Relaxed point defects in CdGeO3 (R-3)

Each is one defect in a periodic cell, named by the atoms that it adds and removes. Nearby atoms may have rearranged, and its site needn't be the most stable one. Unless it was free, the lattice is the bulk crystal's, which may come from another functional.

One Cd vacancy (Cd15Ge16O48, charge -1, atomic moments summing to 0.9 μB), loosely relaxed in r2SCAN:
79
Lattice="-5.1111 -8.8527 0 -10.2222 0 0 -5.1111 -2.9509 -10.0102" pbc="T T T"
Cd -15.33 -8.855 -9.521
Cd -10.216 -8.801 -9.505
Cd -12.731 -4.457 -9.508
Cd -7.715 -4.45 -9.507
O -14.329 -10.572 -8.586
O -9.213 -10.523 -8.636
O -17.319 -8.865 -8.589
O -12.22 -8.926 -8.614
O -14.349 -7.121 -8.589
O -9.249 -7.064 -8.558
O -11.718 -6.165 -8.56
O -6.604 -6.123 -8.616
O -14.723 -4.467 -8.638
O -9.698 -4.476 -8.56
O -11.842 -2.655 -8.61
O -6.729 -2.716 -8.635
Ge -12.74 -7.416 -7.606
Ge -7.653 -7.333 -7.607
Ge -10.267 -2.969 -7.604
Ge -5.109 -2.955 -7.619
Ge -12.81 -10.356 -7.441
Ge -17.901 -10.28 -7.442
Ge -15.29 -5.912 -7.444
Ge -10.223 -5.898 -7.34
O -11.251 -10.663 -6.507
O -16.299 -10.574 -6.463
O -13.363 -8.832 -6.46
O -8.262 -8.757 -6.454
O -16.336 -7.157 -6.466
O -13.674 -6.179 -6.457
O -5.59 -4.419 -6.505
O -8.729 -2.773 -6.452
O -13.821 -2.631 -6.503
O -11.181 -7.269 -6.433
O -8.553 -6.052 -6.434
O -10.93 -4.387 -6.431
Cd -15.336 -8.854 -5.491
Cd -10.193 -9.172 -5.411
Cd -13.082 -4.295 -5.403
Cd -7.398 -4.23 -5.4
Cd -12.699 -7.354 -4.563
Cd -7.727 -7.326 -4.564
Cd -10.236 -3.035 -4.562
O -11.759 -9.067 -3.56
O -6.658 -9.037 -3.601
O -14.714 -7.424 -3.602
O -9.661 -7.427 -3.55
O -6.716 -5.655 -3.559
O -12.185 -2.992 -3.556
O -9.295 -1.248 -3.6
O -11.828 -5.625 -3.545
O -9.187 -4.666 -3.549
O -4.079 -4.627 -3.518
O -7.083 -3.016 -3.509
O -4.174 -1.206 -3.516
Ge -10.225 -5.909 -2.593
Ge -5.096 -5.899 -2.624
Ge -7.663 -1.497 -2.628
Ge -2.564 -1.475 -2.625
Ge -15.332 -8.852 -2.441
Ge -10.227 -8.859 -2.379
Ge -12.784 -4.415 -2.377
Ge -7.659 -4.429 -2.383
O -13.738 -9.143 -1.472
O -5.661 -7.336 -1.468
O -11.259 -1.236 -1.467
O -8.619 -9.123 -1.398
O -10.806 -7.333 -1.41
O -13.807 -5.678 -1.395
O -8.694 -5.694 -1.412
O -11.166 -4.691 -1.411
O -6.064 -4.723 -1.402
O -8.236 -2.913 -1.395
O -3.106 -2.895 -1.398
O -6.161 -1.241 -1.4
Cd -12.808 -7.411 -0.512
Cd -7.624 -7.387 -0.51
Cd -5.113 -2.953 -0.524
Cd -10.237 -2.914 -0.511
